Computed properties of Zr6MnSi2 (P-62m)

The starting structure is a guess, made by putting other elements into a known structure and scaling its cell.

How was it computed?
Our DFT code relaxed the cell in r2SCAN, with our DFT code's soft PAW datasets, plane waves to 500 eV, Gaussian smearing of 0.1 eV. A copy was also relaxed with PBEsol (our DFT code), the machine-learned potential PET-OMat-S and the hybrid HSE06 (our DFT code).

Computing times, on virtual CPUs of a shared AMD EPYC server
Method | k-points | One run
r2SCAN (our DFT code) | 5×5×9 | 57 s on 1 CPU
r2SCAN (GPAW) | 5×5×9 | not given
PBEsol (our DFT code) | 5×5×9 | 43 s on 1 CPU
v2-sregTM (VASP) | 5×5×9 | not given
r2SCAN+rVV10 (our DFT code) | 5×5×9 | 65 s on 1 CPU
HSE06 (our DFT code) | 5×5×9 | 1.9 min on 6 CPUs
PET-OMat-S | n/a | under 1 s on 1 CPU
PBEsol+DMFT (w2dynamics) | 10×6×6 | not given
One run is the wall time to compute the 9-atom cell from scratch, at fixed geometry with those k-points, plus any analysis of its bands, orbitals and charges, which differs between methods. DMFT's k-points and times are for primitive cells, which can have fewer atoms, and one run covers its bands and all the iterations of its loop.

The properties listed below are for a state with no moment on Mn. The formation energy's elemental references include antiferromagnetic fcc Mn. HSE06 tends to make a metal's bands too wide and its moments too large, so a GGA is often nearer to measurement. The density of states is a broadened average over interpolated bands, and can be 20% or more from the value at the Fermi level itself. The k-mesh alone can make changes of about 3% in the density of states, so its trend here is hardly resolved.

Where are the atoms?
data_Zr6MnSi2
_symmetry_space_group_name_H-M 'P-62m'
_symmetry_Int_Tables_number 189
_cell_length_a 7.478
_cell_length_b 7.478
_cell_length_c 3.587
_cell_angle_alpha 90
_cell_angle_beta 90
_cell_angle_gamma 120
loop_
_atom_site_label
_atom_site_fract_x
_atom_site_fract_y
_atom_site_fract_z
Si1 0.3333 0.6667 0.5
Mn1 0 0 0
Zr1 0 0.5878 0
Zr2 0 0.249 0.5

What does the calculation predict?
Method | Formation energy (eV/atom) | Bulk modulus (GPa) | Density of states within 0.4 eV of E_F (states/eV per atom) | Shear modulus (GPa)
r2SCAN | −0.453 | n/a | 1.02 | n/a
PBEsol | −0.534 | 129 | 1.00 | 51
PET-OMat-S | −0.503 | 112 | n/a | 50
HSE06 | −0.290 | n/a | 0.81 | n/a

What is known of its stability?
At 0 K, PBEsol finds no imaginary vibration at the zone centre, though HSE06 finds it unstable, with imaginary vibration at the zone centre (down to 410i cm⁻¹).